Relaxed structures: I41/amd Zr9S2(001) on Pm-3m HoTl(100)

2 cells of Zr9S2(001) on 13 of HoTl(100), with [1-10] along [032]; the film is strained by −2.8% and −2.8% in the plane and +2.4% along its normal. The learned potential PET-MAD placed the film on the substrate, for up to three pairs of terminations. DFT then relaxed up to 6 Å on each side of the interface, with the rest of the substrate held and the rest of the film rigid, and the same atoms of each slab alone.

The interface (52 Ho, 24 S, 52 Tl and 108 Zr atoms), relaxed in r2SCAN+rVV10:
236
Lattice="-11.1932 -7.4621 0 7.4621 -11.1932 0 0 0 43.2" pbc="T T F"
Tl -1.864 -16.793 7.431
Tl -5.595 -13.062 7.431
Tl -1.864 -13.062 7.431
Tl 1.867 -13.062 7.431
Tl -9.326 -9.331 7.431
Tl -5.595 -9.331 7.431
Tl -1.864 -9.331 7.431
Tl 1.867 -9.331 7.431
Tl 5.598 -9.331 7.431
Tl -5.595 -5.6 7.431
Tl -1.864 -5.6 7.431
Tl 1.867 -5.6 7.431
Tl -1.864 -1.869 7.431
Ho -3.73 -14.924 9.164
Ho 0.001 -14.924 9.164
Ho -7.461 -11.193 9.164
Ho -3.73 -11.193 9.164
Ho 0.001 -11.193 9.164
Ho 3.732 -11.193 9.164
Ho -7.461 -7.462 9.164
Ho -3.73 -7.462 9.164
Ho 0.001 -7.462 9.164
Ho 3.732 -7.462 9.164
Ho -3.73 -3.731 9.164
Ho 0.001 -3.731 9.164
Ho 0.001 0 9.164
Tl -1.859 -16.785 11.016
Tl -5.59 -13.054 11.016
Tl -1.859 -13.054 11.016
Tl 1.873 -13.054 11.016
Tl -9.321 -9.323 11.016
Tl -5.59 -9.323 11.016
Tl -1.859 -9.323 11.016
Tl 1.873 -9.323 11.016
Tl 5.604 -9.323 11.016
Tl -5.59 -5.592 11.016
Tl -1.859 -5.592 11.016
Tl 1.873 -5.592 11.016
Tl -1.859 -1.861 11.016
Ho -3.731 -14.924 12.96
Ho 0 -14.924 12.96
Ho -7.462 -11.193 12.96
Ho -3.731 -11.193 12.96
Ho 0 -11.193 12.96
Ho 3.731 -11.193 12.96
Ho -7.462 -7.462 12.96
Ho -3.731 -7.462 12.96
Ho 0 -7.462 12.96
Ho 3.731 -7.462 12.96
Ho -3.731 -3.731 12.96
Ho 0 -3.731 12.96
Ho 0 0 12.96
Tl -1.865 -16.79 14.825
Tl -5.597 -13.059 14.825
Tl -1.865 -13.059 14.825
Tl 1.866 -13.059 14.825
Tl -9.328 -9.328 14.825
Tl -5.597 -9.328 14.825
Tl -1.865 -9.328 14.825
Tl 1.866 -9.328 14.825
Tl 5.597 -9.328 14.825
Tl -5.597 -5.597 14.825
Tl -1.865 -5.597 14.825
Tl 1.866 -5.597 14.825
Tl -1.865 -1.865 14.825
Ho -7.284 -11.19 16.604
Ho 7.283 -11.197 16.606
Ho -7.291 -7.415 16.646
Ho -0.168 -3.775 16.647
Ho -3.631 -14.804 16.678
Ho 3.631 -7.579 16.683
Ho 0.104 -14.723 16.806
Ho -0.006 -11.191 16.846
Ho -0.098 -7.655 16.802
Ho -3.723 -7.531 16.794
Ho -3.733 -3.644 16.796
Ho 3.609 -11.228 16.857
Ho -3.622 -11.147 16.854
Tl -9.326 -9.323 17.99
Tl -1.779 -16.688 18.206
Tl 1.785 -5.687 18.21
Tl -5.579 -13.235 18.476
Tl 5.585 -9.151 18.468
Tl -5.356 -5.626 18.692
Tl -2.099 -5.543 18.697
Tl 2.027 -13.162 18.991
Tl -2.018 -9.209 18.978
Tl -5.12 -9.523 19.109
Tl -2.323 -1.643 19.103
Tl -2.28 -12.869 19.192
Tl 2.308 -9.495 19.216
Ho -7.617 -11.105 19.841
Ho -11.018 -7.525 19.85
Ho -7.605 -7.566 20.015
Ho 0.162 -3.61 20.025
Ho 0.006 -11.182 20.325
Ho 0.06 -15.182 20.386
Ho -0.049 -7.198 20.374
Ho -3.361 -15.414 20.688
Ho 3.371 -6.926 20.705
Ho -4.033 -7.238 21.201
Ho -3.415 -3.908 21.203
Ho -5.113 -12.778 21.435
Ho 5.134 -9.555 21.436
Zr 3.04 -11.968 21.87
Zr -3.014 -10.363 21.872
Zr -6.171 -9.662 22.141
Zr -1.275 -1.483 22.142
Zr -9.321 -9.303 22.642
Zr -2.147 -13.078 22.733
Zr 2.164 -9.258 22.731
Zr -3.033 -17.822 22.941
Zr -8.141 -11.969 22.943
Zr 1.218 -13.859 23.055
Zr -1.204 -8.466 23.061
Zr -7.231 -7.051 23.082
Zr -0.217 -4.087 23.09
Zr 0.005 -11.163 23.272
Zr -1.018 -15.645 23.499
Zr 1.034 -6.685 23.493
Zr -4.29 -15.153 23.929
Zr 4.303 -7.175 23.933
Zr -2.439 -5.835 24.014
Zr -5.011 -5.298 24.011
Zr -4.952 -11.733 24.23
Zr 4.967 -10.596 24.229
Zr -4.327 -8.514 24.172
Zr -3.123 -2.622 24.173
Zr 2.204 -11.618 25.148
Zr -2.189 -10.711 25.147
Zr -7.266 -9.671 25.076
Zr -0.182 -1.464 25.076
S -3.018 -13.215 25.322
S 3.032 -9.114 25.32
S -3.918 -17.48 25.39
S -7.26 -12.309 25.392
S -6.279 -7.253 25.449
S 2.048 -14.216 25.452
S -2.036 -8.112 25.454
S -1.171 -3.881 25.453
Zr -8.914 -7.206 25.749
Zr -0.41 -13.2 25.758
Zr 0.424 -9.127 25.757
Zr 1.466 -3.929 25.751
Zr -0.669 -6.188 26.539
Zr -6.78 -4.947 26.539
Zr -2.583 -15.514 26.556
Zr 2.596 -6.814 26.555
Zr -5.295 -13.491 26.795
Zr 5.308 -8.838 26.794
Zr -3.996 -6.97 26.856
Zr -3.455 -4.164 26.857
Zr 4.674 -12.095 27.669
Zr -4.654 -10.229 27.669
Zr -3.825 -18.342 27.873
Zr 1.976 -13.312 27.875
Zr -2.692 -12.38 27.878
Zr -7.352 -11.447 27.875
Zr 2.704 -9.949 27.875
Zr -1.96 -9.014 27.873
Zr -6.624 -8.083 27.875
Zr -0.826 -3.052 27.878
Zr 0.009 -11.165 28.073
Zr -9.319 -9.3 28.073
Zr -0.669 -14.442 28.906
Zr 0.681 -7.886 28.906
Zr -8.646 -6.021 28.906
Zr 1.197 -5.115 28.906
Zr -3.988 -15.216 29.194
Zr 3.999 -7.111 29.193
Zr -2.122 -5.888 29.194
Zr -5.328 -5.246 29.193
Zr -5.099 -12.302 29.997
Zr 5.112 -10.025 29.997
Zr -4.216 -8.159 29.997
Zr -3.234 -2.975 29.997
S -3.47 -17.54 30.328
S 1.618 -14.112 30.329
S -2.645 -13.282 30.336
S -7.709 -12.247 30.329
S 2.652 -9.045 30.334
S -1.605 -8.212 30.328
S -6.675 -7.179 30.334
S -0.78 -3.955 30.336
Zr 2.602 -11.656 30.664
Zr -2.59 -10.668 30.664
Zr -6.726 -9.791 30.664
Zr -0.724 -1.34 30.664
Zr -0.321 -12.765 31.443
Zr 0.331 -9.567 31.444
Zr -8.997 -7.702 31.444
Zr 1.545 -3.437 31.443
Zr -2.298 -15.554 31.787
Zr 2.306 -6.766 31.792
Zr -0.432 -6.227 31.787
Zr -7.022 -4.901 31.792
Zr -4.314 -17.627 32.824
Zr -5.594 -14.893 32.837
Zr 2.463 -14.026 32.822
Zr -3.375 -12.87 32.829
Zr -6.865 -12.16 32.822
Zr 3.386 -9.456 32.825
Zr -2.448 -8.3 32.824
Zr -5.942 -7.591 32.825
Zr -3.728 -5.565 32.837
Zr -1.51 -3.542 32.829
Zr 4.672 -12.091 32.909
Zr -4.656 -10.226 32.909
Zr 1.315 -11.426 33.755
Zr -1.309 -10.906 33.753
Zr -8.012 -9.561 33.755
Zr 0.557 -1.578 33.753
Zr -0.575 -14.072 34.092
Zr 0.587 -8.262 34.096
Zr -8.74 -6.396 34.096
Zr 1.29 -4.744 34.092
Zr -3.255 -15.364 34.763
Zr 3.269 -6.963 34.767
Zr -1.389 -6.037 34.763
Zr -6.059 -5.098 34.767
S -3.569 -17.832 35.428
S 1.718 -13.814 35.416
Zr -5.226 -13.055 35.401
S -2.598 -12.962 35.428
S -7.61 -11.948 35.416
S 2.611 -9.365 35.419
Zr 5.237 -9.27 35.403
S -1.703 -8.504 35.428
S -6.717 -7.5 35.419
Zr -4.091 -7.405 35.403
Zr -3.36 -3.727 35.401
S -0.733 -3.635 35.428
Zr 3.342 -11.824 35.66
Zr -3.32 -10.496 35.654
Zr -5.986 -9.958 35.66
Zr -1.454 -1.168 35.654

The strained slab of I41/amd Zr9S2(001) alone (24 S and 108 Zr atoms), relaxed in r2SCAN+rVV10:
132
Lattice="-11.1932 -7.4621 0 7.4621 -11.1932 0 0 0 26.88" pbc="T T F"
Zr 2.971 -11.727 6.666
Zr -2.958 -10.54 6.666
Zr -6.355 -9.862 6.666
Zr -1.093 -1.21 6.665
Zr -3.115 -17.727 7.497
Zr 1.258 -13.866 7.5
Zr -2.205 -13.171 7.503
Zr -8.069 -12 7.501
Zr 0.007 -11.132 7.488
Zr -9.32 -9.267 7.489
Zr 2.222 -9.093 7.502
Zr -1.248 -8.4 7.497
Zr -7.104 -7.23 7.501
Zr -0.342 -3.841 7.501
Zr -0.925 -15.798 8.29
Zr 0.938 -6.468 8.29
Zr -4.281 -15.124 8.634
Zr -4.988 -11.849 8.58
Zr 5.004 -10.415 8.577
Zr -4.323 -8.551 8.578
Zr 4.297 -7.139 8.634
Zr -2.415 -5.797 8.634
Zr -5.031 -5.274 8.634
Zr -3.123 -2.522 8.578
Zr 2.181 -11.567 9.628
Zr -2.165 -10.697 9.629
Zr -7.147 -9.702 9.629
Zr -0.301 -1.369 9.629
S -3.885 -17.422 9.963
S 2.036 -14.169 9.963
S -3.047 -13.153 9.968
S -7.292 -12.304 9.964
S 3.062 -9.111 9.966
S -2.02 -8.095 9.962
S -6.265 -7.245 9.966
S -1.182 -3.825 9.967
Zr -0.411 -13.188 10.257
Zr 0.427 -9.077 10.255
Zr -8.9 -7.212 10.255
Zr 1.454 -3.86 10.256
Zr -2.553 -15.468 11.098
Zr 2.569 -6.796 11.097
Zr -0.688 -6.14 11.099
Zr -6.758 -4.93 11.098
Zr -5.318 -13.447 11.371
Zr 5.333 -8.819 11.371
Zr -3.994 -6.953 11.371
Zr -3.452 -4.119 11.371
Zr 4.676 -12.064 12.229
Zr -4.652 -10.198 12.229
Zr -3.824 -18.311 12.433
Zr 1.977 -13.281 12.435
Zr -2.69 -12.349 12.438
Zr -7.35 -11.416 12.435
Zr 2.706 -9.918 12.436
Zr -1.958 -8.983 12.433
Zr -6.622 -8.052 12.436
Zr -0.825 -3.021 12.438
Zr 0.011 -11.134 12.634
Zr -9.317 -9.269 12.634
Zr -0.667 -14.411 13.467
Zr 0.683 -7.855 13.467
Zr -8.644 -5.99 13.467
Zr 1.198 -5.084 13.467
Zr -3.986 -15.184 13.755
Zr 4.001 -7.08 13.753
Zr -2.121 -5.857 13.755
Zr -5.327 -5.215 13.753
Zr -5.098 -12.271 14.557
Zr 5.113 -9.994 14.557
Zr -4.214 -8.128 14.557
Zr -3.232 -2.944 14.557
S -3.468 -17.509 14.889
S 1.62 -14.081 14.889
S -2.643 -13.251 14.897
S -7.707 -12.216 14.889
S 2.654 -9.014 14.894
S -1.603 -8.181 14.889
S -6.673 -7.148 14.894
S -0.778 -3.924 14.897
Zr 2.604 -11.625 15.224
Zr -2.588 -10.637 15.225
Zr -6.724 -9.76 15.224
Zr -0.722 -1.309 15.225
Zr -0.319 -12.734 16.004
Zr 0.332 -9.536 16.005
Zr -8.995 -7.67 16.005
Zr 1.546 -3.406 16.004
Zr -2.296 -15.523 16.348
Zr -0.43 -6.195 16.348
Zr 2.308 -6.735 16.352
Zr -7.02 -4.87 16.352
Zr -4.312 -17.596 17.384
Zr -5.592 -14.861 17.398
Zr 2.464 -13.994 17.383
Zr -3.374 -12.839 17.39
Zr -6.863 -12.129 17.383
Zr 3.388 -9.425 17.386
Zr -2.446 -8.269 17.384
Zr -5.94 -7.56 17.386
Zr -3.726 -5.534 17.398
Zr -1.508 -3.511 17.39
Zr 4.674 -12.06 17.47
Zr -4.654 -10.194 17.47
Zr 1.317 -11.395 18.316
Zr -1.307 -10.875 18.313
Zr -8.011 -9.53 18.316
Zr 0.559 -1.547 18.313
Zr -0.573 -14.041 18.652
Zr 0.589 -8.231 18.657
Zr -8.738 -6.365 18.657
Zr 1.292 -4.713 18.652
Zr -3.253 -15.333 19.323
Zr 3.271 -6.932 19.327
Zr -1.388 -6.006 19.323
Zr -6.057 -5.067 19.327
S -3.567 -17.801 19.988
S 1.72 -13.783 19.977
Zr -5.224 -13.023 19.961
S -2.596 -12.931 19.988
S -7.608 -11.917 19.977
S 2.613 -9.334 19.98
Zr 5.239 -9.239 19.963
S -1.702 -8.473 19.988
S -6.715 -7.468 19.98
Zr -4.089 -7.374 19.963
Zr -3.358 -3.696 19.961
S -0.731 -3.603 19.988
Zr 3.344 -11.793 20.221
Zr -3.318 -10.465 20.214
Zr -5.984 -9.927 20.221
Zr -1.452 -1.137 20.214

The interface (52 Ho, 24 S, 52 Tl and 108 Zr atoms), relaxed in r2SCAN+rVV10:
236
Lattice="-11.1932 -7.4621 0 7.4621 -11.1932 0 0 0 43.2" pbc="T T F"
Ho -3.737 -14.932 7.555
Ho -0.006 -14.932 7.555
Ho -7.468 -11.201 7.555
Ho -3.737 -11.201 7.555
Ho -0.006 -11.201 7.555
Ho 3.725 -11.201 7.555
Ho -7.468 -7.47 7.555
Ho -3.737 -7.47 7.555
Ho -0.006 -7.47 7.555
Ho 3.725 -7.47 7.555
Ho -3.737 -3.739 7.555
Ho -0.006 -3.739 7.555
Ho -0.006 -0.008 7.555
Tl -1.867 -16.791 9.311
Tl -5.598 -13.06 9.311
Tl -1.867 -13.06 9.311
Tl 1.864 -13.06 9.311
Tl -9.329 -9.329 9.311
Tl -5.598 -9.329 9.311
Tl -1.867 -9.329 9.311
Tl 1.864 -9.329 9.311
Tl 5.595 -9.329 9.311
Tl -5.598 -5.598 9.311
Tl -1.867 -5.598 9.311
Tl 1.864 -5.598 9.311
Tl -1.867 -1.867 9.311
Ho -3.734 -14.926 11.335
Ho -0.003 -14.926 11.335
Ho -7.465 -11.195 11.335
Ho -3.734 -11.195 11.335
Ho -0.003 -11.195 11.335
Ho 3.728 -11.195 11.335
Ho -7.465 -7.464 11.335
Ho -3.734 -7.464 11.335
Ho -0.003 -7.464 11.335
Ho 3.728 -7.464 11.335
Ho -3.734 -3.733 11.335
Ho -0.003 -3.733 11.335
Ho -0.003 -0.002 11.335
Tl -1.865 -16.79 13.231
Tl -5.597 -13.059 13.231
Tl -1.865 -13.059 13.231
Tl 1.866 -13.059 13.231
Tl -9.328 -9.328 13.231
Tl -5.597 -9.328 13.231
Tl -1.865 -9.328 13.231
Tl 1.866 -9.328 13.231
Tl 5.597 -9.328 13.231
Tl -5.597 -5.597 13.231
Tl -1.865 -5.597 13.231
Tl 1.866 -5.597 13.231
Tl -1.865 -1.865 13.231
Ho -3.731 -14.924 15.096
Ho 0 -14.924 15.096
Ho -7.462 -11.193 15.096
Ho -3.731 -11.193 15.096
Ho 0 -11.193 15.096
Ho 3.731 -11.193 15.096
Ho -7.462 -7.462 15.096
Ho -3.731 -7.462 15.096
Ho 0 -7.462 15.096
Ho 3.731 -7.462 15.096
Ho -3.731 -3.731 15.096
Ho 0 -3.731 15.096
Ho 0 0 15.096
Tl -1.766 -13.114 16.773
Tl -5.68 -13.023 16.767
Tl -1.896 -16.858 16.908
Tl 1.865 -9.328 16.86
Tl -5.565 -9.234 16.909
Tl 5.55 -9.358 16.952
Tl -1.803 -9.258 16.957
Tl -1.897 -5.373 17.049
Tl -1.844 -2.089 17.035
Tl 2.063 -13.303 17.182
Tl -9.365 -9.541 17.168
Tl -5.553 -5.426 17.167
Tl 1.666 -5.387 17.168
Ho -3.581 -11.387 18.611
Ho -3.85 -14.637 18.663
Ho 0.041 -11.496 18.793
Ho -7.301 -11.213 18.805
Ho 3.695 -7.186 18.836
Ho 0.046 -0.235 18.792
Ho -0.136 -14.989 18.859
Ho 3.828 -11.41 18.909
Ho -7.487 -7.499 18.946
Ho -3.765 -7.183 18.898
Ho -0.095 -7.205 18.945
Tl 1.849 -9.335 19.755
Tl -2.313 -16.653 20.189
Tl -5.211 -9.451 20.171
Tl -1.856 -9.508 20.199
Tl 5.646 -9.144 20.16
Ho 0.807 -3.948 20.256
Ho -4.452 -3.395 20.27
Tl -2.003 -5.348 20.54
Tl -1.638 -2.01 20.529
Tl -1.902 -13.194 20.865
Tl -5.423 -12.777 20.867
Tl 1.388 -12.117 21.677
Tl 2.519 -6.335 21.674
Tl -7.968 -10.12 21.772
Tl -6.831 -4.608 21.821
Zr 3.447 -9.597 22.179
Zr 0.416 -8.867 22.192
Zr -5.921 -7.513 22.181
Zr -8.816 -7.205 22.226
Zr 6.653 -10.294 22.686
Zr -2.714 -8.162 22.686
Zr -5.781 -14.996 22.897
Zr 4.31 -12.267 22.927
Zr -1.542 -10.972 22.932
Zr -0.392 -6.188 22.927
Zr 0.347 -1.763 22.937
Zr -2.435 -15.6 22.973
Zr -4.802 -10.325 22.967
Zr -3.931 -5.518 22.951
Zr -1.791 -3.643 23.177
Zr -3.678 -12.976 23.428
Zr -0.366 -13.629 23.98
Zr -6.889 -12.298 23.981
Zr 1.611 -4.288 24.035
Zr 2.309 -14.173 24.052
Zr 1.614 -10.777 24.381
Zr 2.299 -7.679 24.375
Zr -7.654 -8.909 24.485
Zr -7.079 -5.837 24.505
Zr 4.601 -9.783 25.054
Zr -0.689 -8.679 25.058
Zr -4.694 -7.876 25.068
Zr -10.042 -6.855 25.068
S -1.566 -15.569 25.403
S 3.561 -12.224 25.4
S -0.731 -11.353 25.379
S -5.709 -10.35 25.399
S 4.647 -7.109 25.367
S 0.354 -6.234 25.4
S -4.699 -5.229 25.412
S 1.15 -2.04 25.398
Zr -4.153 -15.537 25.707
Zr -3.125 -10.385 25.72
Zr -2.257 -6.171 25.667
Zr -1.292 -1.096 25.674
Zr -2.014 -13.288 26.558
Zr -5.271 -12.632 26.569
Zr -0.133 -3.965 26.562
Zr -3.413 -3.301 26.567
Zr 1.277 -12.501 26.842
Zr -8.03 -10.663 26.847
Zr 2.64 -5.96 26.839
Zr 0.75 -15.257 26.853
Zr 1.962 -9.228 27.644
Zr -7.366 -7.363 27.644
Zr -0.737 -10.446 27.85
Zr -10.064 -8.581 27.85
Zr 4.655 -8.013 27.848
Zr -4.672 -6.148 27.848
Zr -1.874 -16.41 27.851
Zr 3.923 -11.379 27.853
Zr -5.404 -9.513 27.853
Zr -0.008 -7.082 27.851
Zr 6.624 -10.164 28.049
Zr -2.703 -8.299 28.049
Zr -3.896 -14.347 28.882
Zr -3.381 -11.576 28.882
Zr -2.031 -5.02 28.882
Zr -1.516 -2.248 28.882
Zr 2.627 -14.215 29.17
Zr -0.579 -13.572 29.168
Zr -6.7 -12.349 29.17
Zr 1.287 -4.245 29.168
Zr 1.516 -11.301 29.972
Zr -7.812 -9.436 29.972
Zr 2.399 -7.158 29.972
Zr -6.928 -5.293 29.972
S -1.925 -15.506 30.309
S -6.183 -14.673 30.304
S 3.97 -12.281 30.312
S -1.094 -11.246 30.304
S -5.358 -10.416 30.312
S -0.06 -6.178 30.309
S -4.317 -5.346 30.304
S 0.772 -1.918 30.304
Zr 4.026 -9.667 30.639
Zr -0.11 -8.79 30.639
Zr -5.302 -7.801 30.639
Zr -9.438 -6.925 30.639
Zr -4.247 -16.028 31.419
Zr 6.294 -11.764 31.419
Zr -3.033 -9.898 31.419
Zr -2.382 -6.7 31.419
Zr -2.272 -13.227 31.767
Zr -5.01 -12.688 31.762
Zr -0.407 -3.9 31.767
Zr -3.144 -3.36 31.762
Zr -1.192 -15.918 32.801
Zr 1.022 -13.891 32.812
Zr 3.24 -11.869 32.805
Zr -0.25 -11.159 32.798
Zr -6.088 -10.004 32.805
Zr -9.577 -9.294 32.798
Zr 4.167 -7.299 32.799
Zr 0.674 -6.59 32.801
Zr -5.16 -5.433 32.799
Zr 2.887 -4.564 32.812
Zr 1.96 -9.224 32.884
Zr -7.368 -7.359 32.884
Zr -3.262 -17.887 33.73
Zr 5.307 -9.905 33.728
Zr -1.397 -8.56 33.73
Zr -4.021 -8.039 33.728
Zr -3.99 -14.723 34.071
Zr -3.287 -11.206 34.067
Zr -2.125 -5.395 34.071
Zr -1.422 -1.878 34.067
Zr -1.309 -13.425 34.742
Zr -5.967 -12.498 34.738
Zr 0.556 -4.097 34.742
Zr -4.102 -3.17 34.738
S -1.967 -15.826 35.395
Zr 1.39 -12.054 35.376
S 4.017 -11.961 35.403
S -0.994 -10.947 35.392
Zr -7.938 -10.188 35.376
S -5.311 -10.096 35.403
S 4.912 -7.503 35.403
S -0.102 -6.498 35.395
Zr 2.525 -6.404 35.378
S -4.416 -5.638 35.403
Zr -6.803 -4.538 35.378
S 0.871 -1.62 35.392
Zr 3.296 -9.495 35.629
Zr 0.629 -8.957 35.636
Zr -6.032 -7.629 35.629
Zr -8.698 -7.092 35.636

The interface (52 Ho, 24 S, 52 Tl and 108 Zr atoms), relaxed in r2SCAN+rVV10:
236
Lattice="-11.1932 -7.4621 0 7.4621 -11.1932 0 0 0 43.2" pbc="T T F"
Tl -1.864 -16.793 7.191
Tl -5.595 -13.062 7.191
Tl -1.864 -13.062 7.191
Tl 1.867 -13.062 7.191
Tl -9.326 -9.331 7.191
Tl -5.595 -9.331 7.191
Tl -1.864 -9.331 7.191
Tl 1.867 -9.331 7.191
Tl 5.598 -9.331 7.191
Tl -5.595 -5.6 7.191
Tl -1.864 -5.6 7.191
Tl 1.867 -5.6 7.191
Tl -1.864 -1.869 7.191
Ho -3.73 -14.924 8.924
Ho 0.001 -14.924 8.924
Ho -7.461 -11.193 8.924
Ho -3.73 -11.193 8.924
Ho 0.001 -11.193 8.924
Ho 3.732 -11.193 8.924
Ho -7.461 -7.462 8.924
Ho -3.73 -7.462 8.924
Ho 0.001 -7.462 8.924
Ho 3.732 -7.462 8.924
Ho -3.73 -3.731 8.924
Ho 0.001 -3.731 8.924
Ho 0.001 0 8.924
Tl -1.859 -16.785 10.776
Tl -5.59 -13.054 10.776
Tl -1.859 -13.054 10.776
Tl 1.873 -13.054 10.776
Tl -9.321 -9.323 10.776
Tl -5.59 -9.323 10.776
Tl -1.859 -9.323 10.776
Tl 1.873 -9.323 10.776
Tl 5.604 -9.323 10.776
Tl -5.59 -5.592 10.776
Tl -1.859 -5.592 10.776
Tl 1.873 -5.592 10.776
Tl -1.859 -1.861 10.776
Ho -3.731 -14.924 12.719
Ho 0 -14.924 12.719
Ho -7.462 -11.193 12.719
Ho -3.731 -11.193 12.719
Ho 0 -11.193 12.719
Ho 3.731 -11.193 12.719
Ho -7.462 -7.462 12.719
Ho -3.731 -7.462 12.719
Ho 0 -7.462 12.719
Ho 3.731 -7.462 12.719
Ho -3.731 -3.731 12.719
Ho 0 -3.731 12.719
Ho 0 0 12.719
Tl -1.865 -16.79 14.585
Tl -5.597 -13.059 14.585
Tl -1.865 -13.059 14.585
Tl 1.866 -13.059 14.585
Tl -9.328 -9.328 14.585
Tl -5.597 -9.328 14.585
Tl -1.865 -9.328 14.585
Tl 1.866 -9.328 14.585
Tl 5.597 -9.328 14.585
Tl -5.597 -5.597 14.585
Tl -1.865 -5.597 14.585
Tl 1.866 -5.597 14.585
Tl -1.865 -1.865 14.585
Ho 7.345 -11.244 16.445
Ho -3.614 -11.142 16.44
Ho -3.723 -14.932 16.49
Ho -0.033 -14.826 16.465
Ho -7.472 -11.152 16.497
Ho -3.622 -7.554 16.458
Ho 0.095 -7.616 16.546
Ho 3.77 -7.573 16.46
Ho -7.451 -7.497 16.502
Ho -0.111 -3.63 16.456
Ho 0.077 -11.19 16.578
Ho 3.659 -11.212 16.579
Ho -3.835 -3.594 16.558
Tl -5.462 -12.863 18.234
Tl -5.52 -5.755 18.232
Tl -1.858 -5.598 18.186
Tl 1.781 -5.454 18.182
Tl -1.993 -17.012 18.262
Tl -5.492 -9.382 18.433
Tl -9.418 -9.263 18.44
Tl -1.799 -12.837 18.555
Tl 5.519 -9.56 18.567
Tl -1.812 -9.548 18.634
Tl -1.911 -1.657 18.641
Tl 1.816 -12.851 18.798
Tl 1.919 -9.558 18.79
Ho -0.046 -15.167 19.63
Ho 3.755 -7.221 19.627
Ho -3.737 -14.927 19.961
Ho -0.102 -7.416 20.095
Ho -3.61 -3.789 20.107
Ho -3.795 -7.464 20.197
Ho 0.098 -3.737 20.189
Ho -7.298 -11.04 20.333
Ho -7.589 -7.689 20.391
Ho -3.657 -18.582 20.569
Ho -3.801 -11.265 20.567
Ho 3.698 -11.349 20.981
Ho 0.033 -11.042 20.98
Zr 1.343 -14.116 22.168
Zr 2.37 -8.271 22.174
Zr -6.521 -5.654 22.202
Zr 2.77 -5.536 22.201
Zr -1.723 -15.322 22.375
Zr -5.761 -14.53 22.366
S -5.808 -11.925 22.541
S -9.129 -6.735 22.548
S 3.769 -13.642 22.623
S -0.058 -8.745 22.62
S -4.87 -7.557 22.687
Zr -0.274 -5.925 22.702
Zr -3.485 -5.267 22.712
S 1.118 -3.639 22.698
S -0.814 -12.876 22.785
S 4.528 -9.511 22.788
Zr -2.409 -8.059 23.201
Zr -1.339 -3.13 23.19
Zr -4.113 -17.021 23.278
Zr -3.368 -12.83 23.277
Zr -4.63 -9.951 23.859
Zr -10.315 -8.704 23.867
Zr 4.89 -11.717 24.062
Zr -7.748 -10.672 24.09
Zr -1.177 -10.671 24.059
Zr -7.194 -7.975 24.105
Zr 1.592 -12.49 24.332
Zr 2.121 -9.897 24.333
Zr -1.639 -17.116 25.141
Zr -5.846 -12.73 25.136
Zr 2.702 -6.616 25.072
Zr -6.451 -4.579 25.073
Zr -1.032 -13.695 25.238
Zr 4.745 -8.691 25.239
Zr 0.077 -7.852 25.195
Zr -4.607 -6.885 25.203
Zr -1.876 -5.598 25.243
Zr 0.856 -4.313 25.203
Zr -3.825 -3.342 25.196
Zr -3.741 -14.923 25.427
Zr -3.125 -11.697 26.238
Zr 6.836 -10.691 26.241
Zr -2.561 -8.896 26.289
Zr -1.19 -2.3 26.291
Zr -5.88 -9.659 26.517
Zr -9.062 -9 26.52
Zr 3.468 -11.513 26.61
Zr 0.245 -10.876 26.61
Zr 1.366 -13.787 27.352
Zr -7.962 -11.921 27.352
Zr 2.348 -8.602 27.353
Zr -6.98 -6.737 27.353
S -1.093 -12.807 27.69
S -5.351 -11.974 27.684
S 4.802 -9.582 27.692
S -0.262 -8.547 27.685
S -4.526 -7.717 27.692
S -9.59 -6.681 27.685
S 0.772 -3.479 27.69
S -3.485 -2.647 27.684
Zr -1.144 -15.419 28.02
Zr -6.335 -14.43 28.02
Zr 0.722 -6.091 28.02
Zr -4.47 -5.103 28.02
Zr -4.063 -16.526 28.822
Zr -3.42 -13.324 28.826
Zr -2.197 -7.198 28.822
Zr -1.554 -3.996 28.826
Zr 5.134 -11.864 29.113
Zr -1.422 -10.518 29.111
Zr -4.194 -9.998 29.113
Zr 0.443 -1.191 29.111
Zr 1.858 -11.192 29.945
Zr -7.47 -9.327 29.945
Zr 3.074 -13.891 30.143
Zr -0.289 -13.158 30.144
Zr -6.254 -12.025 30.143
Zr 4.005 -9.225 30.148
Zr 0.64 -8.495 30.143
Zr -5.323 -7.36 30.148
Zr -8.688 -6.63 30.143
Zr 1.576 -3.83 30.144
Zr 2.788 -6.527 30.352
Zr -6.54 -4.662 30.352
Zr -2.318 -15.194 31.232
Zr -5.166 -14.651 31.232
Zr -0.452 -5.867 31.232
Zr -3.3 -5.324 31.232
Zr -3.13 -11.88 31.471
Zr 6.851 -10.504 31.464
Zr -2.477 -8.638 31.464
Zr -1.265 -2.552 31.471
Zr 3.897 -11.609 32.324
Zr -0.177 -10.777 32.324
Zr -5.431 -9.744 32.324
Zr -9.505 -8.912 32.324
S -2.028 -17.448 32.617
S -1.188 -13.236 32.622
S -5.446 -12.404 32.616
S 4.907 -9.153 32.621
S -0.162 -8.12 32.617
S -4.42 -7.287 32.621
S 0.678 -3.908 32.622
S -3.581 -3.076 32.616
Zr 1.404 -13.477 32.905
Zr -7.924 -11.612 32.905
Zr 2.317 -8.917 32.905
Zr -7.011 -7.052 32.905
Zr -4 -16.245 33.963
Zr -0.731 -15.522 34.036
Zr -3.477 -13.608 33.963
Zr -2.135 -6.918 33.963
Zr 4.449 -6.865 34.04
Zr 1.135 -6.195 34.036
Zr -4.879 -5 34.04
Zr -1.611 -4.28 33.963
Zr -2.795 -10.253 34.25
Zr -0.93 -0.925 34.25
Zr 3.907 -13.344 35.042
Zr -5.421 -11.478 35.042
Zr 1.863 -11.197 34.984
Zr 4.573 -10.011 35.047
Zr -7.465 -9.332 34.984
Zr -0.188 -9.058 35.045
Zr -4.755 -8.146 35.047
Zr -9.516 -7.193 35.045
Zr -0.853 -12.382 35.055
Zr 1.013 -3.054 35.055
Zr 1.273 -14.134 35.918
Zr 2.445 -8.261 35.922
Zr -6.883 -6.395 35.922
Zr 3.138 -4.806 35.918
